Relaxed structures: P63/mmc AgCoO2(0001) on Fd-3m C(111)

6 cells of AgCoO2(0001) on 8 of C(111), with [1-100] along [10-1]; the film is strained by +1.8% and +1.8% in the plane and −0.5% along its normal. The learned potential PET-MAD placed the film on the substrate, for up to three pairs of terminations. DFT then relaxed up to 6 Å on each side of the interface, with the rest of the substrate held and the rest of the film rigid, and the same atoms of each slab alone.

The interface (24 Ag, 112 C, 24 Co, 8 H and 48 O atoms), relaxed in r2SCAN+rVV10:
216
Lattice="5.0329 0 0 0 8.7173 0 0 0 53.76" pbc="T T F"
H 1.26 0.726 6.976
H 3.776 0.726 6.976
H 0.002 2.905 6.976
H 2.518 2.905 6.976
H 1.26 5.085 6.976
H 3.776 5.085 6.976
H 0.002 7.264 6.976
H 2.518 7.264 6.976
C 1.259 0.726 8.076
C 3.775 0.726 8.076
C 0 2.905 8.076
C 2.517 2.905 8.076
C 1.259 5.085 8.076
C 3.775 5.085 8.076
C 0 7.264 8.076
C 2.517 7.264 8.076
C 0.001 1.452 8.56
C 2.517 1.452 8.56
C 1.259 3.631 8.56
C 3.775 3.631 8.56
C 0.001 5.811 8.56
C 2.517 5.811 8.56
C 1.259 7.99 8.56
C 3.775 7.99 8.56
C 0 1.452 10.102
C 2.517 1.452 10.102
C 1.258 3.632 10.102
C 3.775 3.632 10.102
C 0 5.811 10.102
C 2.517 5.811 10.102
C 1.258 7.99 10.102
C 3.775 7.99 10.102
C 0 0 10.614
C 2.517 0 10.614
C 1.259 2.179 10.614
C 3.775 2.179 10.614
C 0 4.358 10.614
C 2.517 4.358 10.614
C 1.259 6.537 10.614
C 3.775 6.537 10.614
C 0 0 12.152
C 2.517 0 12.152
C 1.258 2.179 12.152
C 3.775 2.179 12.152
C 0 4.359 12.152
C 2.517 4.359 12.152
C 1.258 6.538 12.152
C 3.775 6.538 12.152
C 1.258 0.726 12.665
C 3.775 0.726 12.665
C 0 2.906 12.665
C 2.517 2.906 12.665
C 1.258 5.085 12.665
C 3.775 5.085 12.665
C 0 7.264 12.665
C 2.517 7.264 12.665
C 1.258 0.726 14.207
C 3.775 0.726 14.207
C 0 2.906 14.207
C 2.517 2.906 14.207
C 1.258 5.085 14.207
C 3.775 5.085 14.207
C 0 7.264 14.207
C 2.517 7.264 14.207
C 0 1.453 14.72
C 2.517 1.453 14.72
C 1.258 3.632 14.72
C 3.775 3.632 14.72
C 0 5.811 14.72
C 2.517 5.811 14.72
C 1.258 7.991 14.72
C 3.775 7.991 14.72
C 0 1.453 16.261
C 2.517 1.453 16.261
C 1.258 3.632 16.261
C 3.775 3.632 16.261
C 0 5.811 16.261
C 2.517 5.811 16.261
C 1.258 7.991 16.261
C 3.775 7.991 16.261
C 0 0 16.775
C 2.517 0 16.775
C 1.258 2.179 16.775
C 3.775 2.179 16.775
C 0 4.359 16.775
C 2.517 4.359 16.775
C 1.258 6.538 16.775
C 3.775 6.538 16.775
C 2.515 0.005 18.337
C 1.254 2.178 18.328
C 3.777 2.179 18.329
C 0 4.362 18.317
C 2.518 4.357 18.328
C 1.262 6.54 18.332
C 3.779 6.538 18.326
C 0 8.714 18.325
C 1.25 0.727 18.841
C 3.775 0.726 18.816
C 2.514 2.896 18.796
C 5.032 2.92 18.818
C 1.266 5.089 18.811
C 3.772 5.084 18.816
C 0.005 7.263 18.832
C 2.524 7.268 18.81
C 1.246 0.749 20.443
C 5.031 2.937 20.396
C 3.763 5.095 20.395
C 5.023 7.274 20.403
C 3.77 0.749 20.478
C 1.256 5.102 20.477
C 2.524 2.92 20.57
C 2.506 7.286 20.575
C 2.513 1.471 20.736
C 2.512 5.834 20.73
C 1.259 3.647 20.762
C 3.776 8.015 20.768
C 5.031 1.501 20.919
C 3.788 3.657 20.867
C 5.008 5.822 20.907
C 1.219 8.018 20.964
Ag 4.866 1.966 22.938
Ag 4.816 5.419 22.929
Ag 0.588 8.045 23.015
O 2.167 0.822 24.92
O 2.164 6.643 24.921
O 4.736 8.089 24.924
O 4.701 2.289 24.954
O 2.165 3.733 24.951
O 4.693 5.175 24.957
Co 2.997 2.279 25.83
Co 2.995 5.184 25.833
Co 3.005 8.091 25.814
Co 0.517 0.827 25.859
Co 0.513 3.732 25.856
Co 0.516 6.637 25.86
O 3.852 0.822 26.78
O 1.343 2.278 26.789
O 3.846 3.732 26.788
O 1.34 5.186 26.791
O 3.85 6.643 26.781
O 1.359 8.091 26.784
Ag 3.863 0.828 28.877
Ag 1.346 2.28 28.877
Ag 3.863 3.733 28.877
Ag 1.346 5.186 28.877
Ag 3.863 6.639 28.877
Ag 1.346 8.092 28.877
O 3.862 0.828 30.978
O 1.346 2.281 30.978
O 3.862 3.734 30.978
O 1.346 5.187 30.978
O 3.862 6.639 30.978
O 1.346 8.092 30.978
Co 0.507 0.829 31.924
Co 3.024 2.281 31.924
Co 0.507 3.734 31.924
Co 3.024 5.187 31.924
Co 0.507 6.64 31.924
Co 3.024 8.093 31.924
O 2.184 0.829 32.87
O 4.701 2.282 32.87
O 2.184 3.735 32.87
O 4.701 5.187 32.87
O 2.184 6.64 32.87
O 4.701 8.093 32.87
Ag 2.187 0.831 34.97
Ag 4.703 2.284 34.97
Ag 2.187 3.737 34.97
Ag 4.703 5.189 34.97
Ag 2.187 6.642 34.97
Ag 4.703 8.095 34.97
O 2.186 0.83 37.071
O 4.703 2.283 37.071
O 2.186 3.736 37.071
O 4.703 5.188 37.071
O 2.186 6.641 37.071
O 4.703 8.094 37.071
Co 0.508 0.829 38.016
Co 3.024 2.282 38.016
Co 0.508 3.735 38.016
Co 3.024 5.188 38.016
Co 0.508 6.641 38.016
Co 3.024 8.093 38.016
O 3.863 0.829 38.961
O 1.347 2.281 38.961
O 3.863 3.734 38.961
O 1.347 5.187 38.961
O 3.863 6.64 38.961
O 1.347 8.093 38.961
Ag 3.863 0.828 41.062
Ag 1.346 2.28 41.062
Ag 3.863 3.733 41.062
Ag 1.346 5.186 41.062
Ag 3.863 6.639 41.062
Ag 1.346 8.092 41.062
O 3.875 0.828 43.15
O 3.875 3.733 43.15
O 3.875 6.639 43.15
O 1.327 2.281 43.168
O 1.327 5.187 43.168
O 1.327 8.092 43.168
Co 0.507 0.828 44.111
Co 3.016 2.282 44.058
Co 0.507 3.734 44.111
Co 3.016 5.188 44.058
Co 0.507 6.64 44.111
Co 3.016 8.093 44.058
O 2.213 0.829 44.997
O 4.666 2.282 45.038
O 2.213 3.735 44.997
O 4.666 5.187 45.038
O 2.213 6.641 44.997
O 4.666 8.093 45.038
Ag 3.722 0.847 46.69
Ag 3.722 3.752 46.69
Ag 3.722 6.658 46.69

The strained slab of P63/mmc AgCoO2(0001) alone (24 Ag, 24 Co and 48 O atoms), relaxed in r2SCAN+rVV10:
96
Lattice="5.0329 0 0 0 8.7173 0 0 0 38.4" pbc="T T F"
Ag 1.204 2.289 7.436
Ag 1.204 5.195 7.436
Ag 1.205 8.101 7.436
O 2.152 0.832 9.126
O 2.152 3.738 9.126
O 2.153 6.644 9.126
O 4.722 2.284 9.155
O 4.722 5.19 9.155
O 4.722 8.096 9.155
Co 0.497 0.832 10.097
Co 3.022 2.285 10.053
Co 0.497 3.737 10.097
Co 3.022 5.19 10.053
Co 0.497 6.643 10.097
Co 3.022 8.096 10.053
O 3.846 0.832 11.006
O 1.354 2.285 11.019
O 3.845 3.737 11.006
O 1.354 5.19 11.019
O 3.846 6.643 11.006
O 1.354 8.096 11.019
Ag 3.86 0.831 13.108
Ag 1.344 2.284 13.108
Ag 3.86 3.737 13.108
Ag 1.344 5.189 13.108
Ag 3.86 6.642 13.108
Ag 1.344 8.095 13.108
O 3.86 0.831 15.209
O 1.343 2.284 15.209
O 3.86 3.737 15.209
O 1.343 5.19 15.209
O 3.86 6.643 15.209
O 1.343 8.096 15.209
Co 0.505 0.832 16.155
Co 3.021 2.285 16.155
Co 0.505 3.738 16.155
Co 3.021 5.191 16.155
Co 0.505 6.644 16.155
Co 3.021 8.096 16.155
O 2.182 0.832 17.101
O 4.698 2.285 17.101
O 2.182 3.738 17.101
O 4.698 5.191 17.101
O 2.182 6.644 17.101
O 4.698 8.097 17.101
Ag 2.184 0.834 19.201
Ag 4.701 2.287 19.201
Ag 2.184 3.74 19.201
Ag 4.701 5.193 19.201
Ag 2.184 6.646 19.201
Ag 4.701 8.098 19.201
O 2.184 0.833 21.302
O 4.7 2.286 21.302
O 2.184 3.739 21.302
O 4.7 5.192 21.302
O 2.184 6.645 21.302
O 4.7 8.098 21.302
Co 0.505 0.832 22.247
Co 3.022 2.285 22.247
Co 0.505 3.738 22.247
Co 3.022 5.191 22.247
Co 0.505 6.644 22.247
Co 3.022 8.097 22.247
O 3.861 0.832 23.192
O 1.344 2.285 23.192
O 3.861 3.738 23.192
O 1.344 5.191 23.192
O 3.861 6.643 23.192
O 1.344 8.096 23.192
Ag 3.86 0.831 25.293
Ag 1.344 2.284 25.293
Ag 3.86 3.737 25.293
Ag 1.344 5.189 25.293
Ag 3.86 6.642 25.293
Ag 1.344 8.095 25.293
O 3.873 0.831 27.381
O 1.324 2.284 27.399
O 3.873 3.737 27.381
O 1.324 5.19 27.399
O 3.873 6.643 27.381
O 1.324 8.096 27.399
Co 0.504 0.832 28.342
Co 3.013 2.285 28.289
Co 0.504 3.737 28.342
Co 3.013 5.191 28.289
Co 0.504 6.643 28.342
Co 3.013 8.097 28.289
O 2.21 0.833 29.228
O 2.21 3.738 29.228
O 2.21 6.644 29.228
O 4.663 2.285 29.269
O 4.663 5.191 29.269
O 4.663 8.097 29.269
Ag 3.719 0.85 30.921
Ag 3.719 3.756 30.921
Ag 3.719 6.661 30.921
